Relaxed structures: In0.1875Al0.8125P/Al0.1875Ga0.8125As0.3125P0.6875 on GaP(001)

Each layer is strained to the substrate's lattice, and an alloy is one quasirandom cell.

A superlattice of the two layers (Al24As6Ga20In4P42), relaxed in r2SCAN:
96
Lattice="7.6863 0 0 0 7.6863 0 0 0 33.6346" pbc="T T T"
Al 3.845 3.888 0.689
Al 7.685 3.853 0.692
Al 3.844 7.643 0.693
In -0.001 7.679 0.707
P 1.937 3.854 2.079
P 5.75 3.854 2.081
P 2.037 7.677 2.173
P 5.649 7.677 2.174
Al 1.977 1.941 3.489
Al 5.709 1.94 3.49
Al 1.97 5.746 3.508
Al 5.716 5.747 3.509
P 0 1.924 4.747
P 0 5.762 4.768
P 3.843 1.933 4.962
P 3.843 5.753 4.969
In 0 0.006 6.354
Al 3.843 0.002 6.361
In 0 3.838 6.359
Al 3.843 3.841 6.357
P 2.032 3.842 7.836
P 5.654 3.842 7.836
P 2.02 0.001 7.854
P 5.666 0.001 7.854
Al 1.971 1.933 9.211
Al 5.715 1.933 9.211
Al 1.971 5.753 9.21
Al 5.715 5.753 9.21
P 0 2.016 10.501
P 0 5.67 10.5
P 3.843 1.919 10.657
P 3.843 5.767 10.658
In 0.001 0 11.999
Al 3.843 0.001 12.039
Al 0.001 3.843 11.984
Al 3.843 3.841 12.031
P 1.911 3.841 13.398
P 5.775 3.841 13.395
P 2.011 0.002 13.497
P 5.676 0.002 13.496
Al 1.928 1.944 14.822
Al 5.759 1.944 14.819
Al 1.935 5.742 14.815
Al 5.752 5.741 14.812
P 3.845 1.94 16.206
P 7.685 1.925 16.186
P 3.845 5.744 16.201
P 7.685 5.763 16.163
Al 7.682 7.674 17.545
Ga 3.844 3.843 17.586
Ga 0 3.857 17.554
Ga 3.848 7.685 17.562
P 1.912 3.854 18.929
P 5.776 3.854 18.932
P 1.914 7.672 18.918
P 5.773 7.672 18.937
Ga 1.885 1.919 20.264
Ga 5.805 1.93 20.279
Ga 1.921 5.764 20.314
Ga 5.766 5.754 20.33
P 0.009 1.927 21.672
As 3.838 1.928 21.691
P 0.008 5.755 21.697
P 3.835 5.754 21.7
Al 0.004 0.01 23.033
Ga 0.039 3.829 23.073
Ga 3.8 3.881 23.127
Ga 3.842 7.644 23.094
As 1.899 0.002 24.525
As 5.789 0.006 24.524
P 1.904 3.84 24.52
As 5.778 3.839 24.525
Al 1.869 5.722 25.929
Ga 5.764 1.923 26.005
Ga 1.921 1.964 25.961
Ga 5.815 5.765 25.974
P 0.01 1.928 27.361
P 3.833 1.923 27.357
P 0.013 5.762 27.365
As 3.83 5.765 27.353
Ga 0 3.848 28.739
Al 0.008 7.685 28.735
Ga 3.832 0.043 28.783
Ga 3.845 3.802 28.762
P 1.903 0.002 30.142
P 5.78 0.004 30.124
P 1.923 3.843 30.109
P 5.765 3.842 30.107
Ga 1.885 1.939 31.483
Ga 5.801 1.936 31.478
Ga 1.935 5.749 31.503
Ga 5.752 5.753 31.495
P 7.684 5.672 32.841
As 3.845 1.921 32.911
P 7.685 2.016 32.865
P 3.845 5.766 32.9
